Relaxed crystal structures

NaBaFe3O6 (Ia-3), relaxed in r2SCAN+U:
{"group": "Ia-3", "cell": {"a": 10.799}, "sites": [["Na", "8a", 0, 0, 0], ["Ba", "8b", 0.25, 0.25, 0.25], ["Fe", "24d", 0.0524, 0, 0.25], ["O", "48e", 0.1687, 0.9603, 0.1241]]}

NaBa2Fe3O7 (P-421m), relaxed in r2SCAN+U:
{"group": "P-42_1m", "cell": {"a": 8.465, "c": 5.567}, "sites": [["Ba", "4e", 0.3488, 0.1512, 0.5113], ["Na", "2b", 0, 0, 0.5], ["Fe", "2a", 0, 0, 0], ["Fe", "4e", 0.1465, 0.3535, 0.962], ["O", "2c", 0.5, 0, 0.1529], ["O", "4e", 0.15, 0.35, 0.2905], ["O", "8f", 0.0809, 0.162, 0.8014]]}

BiFeO3 (P213), relaxed in r2SCAN+U:
{"group": "P2_13", "cell": {"a": 6.426}, "sites": [["Bi", "4a", 0.8765, 0.8765, 0.8765], ["Fe", "4a", 0.1498, 0.1498, 0.1498], ["O", "12b", 0.5768, 0.7823, 0.4233]]}

Fe3In2GaO9 (P63/mcm), relaxed in r2SCAN+U:
{"group": "P6_3/mcm", "cell": {"a": 5.686, "c": 12.149}, "sites": [["Ga", "2b", 0, 0, 0], ["In", "4d", "1/3", "2/3", 0], ["Fe", "6g", 0.3294, 0, 0.25], ["O", "2a", 0, 0, 0.25], ["O", "4c", "1/3", "2/3", 0.25], ["O", "12k", 0.3131, 0, 0.0833]]}

Fe3Sc2GaO9 (P-3c1), relaxed in r2SCAN+U:
{"group": "P-3c1", "cell": {"a": 5.665, "c": 11.73}, "sites": [["Ga", "2b", 0, 0, 0], ["Sc", "4d", "1/3", "2/3", 0.0219], ["Fe", "6f", 0.3296, 0, 0.25], ["O", "2a", 0, 0, 0.25], ["O", "4d", "1/3", "2/3", 0.2227], ["O", "12g", 0.3345, 0.0314, 0.0812]]}

Mg2Fe3SbO9 (P63/mcm), relaxed in r2SCAN+U:
{"group": "P6_3/mcm", "cell": {"a": 5.625, "c": 12.091}, "sites": [["Sb", "2b", 0, 0, 0], ["Mg", "4d", "1/3", "2/3", 0], ["Fe", "6g", 0.3316, 0, 0.25], ["O", "2a", 0, 0, 0.25], ["O", "4c", "1/3", "2/3", 0.25], ["O", "12k", 0.3135, 0, 0.082]]}

LiFe3Pt2O9 (P63/mcm), relaxed in r2SCAN+U:
{"group": "P6_3/mcm", "cell": {"a": 5.587, "c": 12.021}, "sites": [["Li", "2b", 0, 0, 0], ["Pt", "4d", "1/3", "2/3", 0], ["Fe", "6g", 0.3346, 0, 0.25], ["O", "2a", 0, 0, 0.25], ["O", "4c", "1/3", "2/3", 0.25], ["O", "12k", 0.3504, 0, 0.0799]]}

Fe3GaRh2O9 (P63/mcm), relaxed in r2SCAN+U:
{"group": "P6_3/mcm", "cell": {"a": 5.548, "c": 12.042}, "sites": [["Ga", "2b", 0, 0, 0], ["Rh", "4d", "1/3", "2/3", 0], ["Fe", "6g", 0.3344, 0, 0.25], ["O", "2a", 0, 0, 0.25], ["O", "4c", "1/3", "2/3", 0.25], ["O", "12k", 0.3306, 0, 0.0785]]}

CoFe3Rh2O9 (P63/mcm), relaxed in r2SCAN+U:
{"group": "P6_3/mcm", "cell": {"a": 5.594, "c": 11.893}, "sites": [["Co", "2b", 0, 0, 0], ["Rh", "4d", "1/3", "2/3", 0], ["Fe", "6g", 0.3352, 0, 0.25], ["O", "2a", 0, 0, 0.25], ["O", "4c", "1/3", "2/3", 0.25], ["O", "12k", 0.3441, 0, 0.0785]]}

Li3CoRh2O6 (C2/m), relaxed in r2SCAN+U:
{"group": "C2/m", "cell": {"a": 5.135, "b": 8.906, "c": 4.991, "beta": 109.99}, "sites": [["Co", "2a", 0, 0, 0], ["Rh", "4g", 0, 0.3332, 0], ["Li", "2d", 0, 0.5, 0.5], ["Li", "4h", 0, 0.1625, 0.5], ["O", "4i", 0.7559, 0, 0.2246], ["O", "8j", 0.2344, 0.1592, 0.2266]]}

FeRhO3 (P63/mmc), relaxed in r2SCANh:
{"group": "P6_3/mmc", "cell": {"a": 3.196, "c": 12.026}, "sites": [["Rh", "2a", 0, 0, 0], ["Fe", "2c", "1/3", "2/3", 0.25], ["O", "2b", 0, 0, 0.25], ["O", "4f", "1/3", "2/3", 0.0793]]}
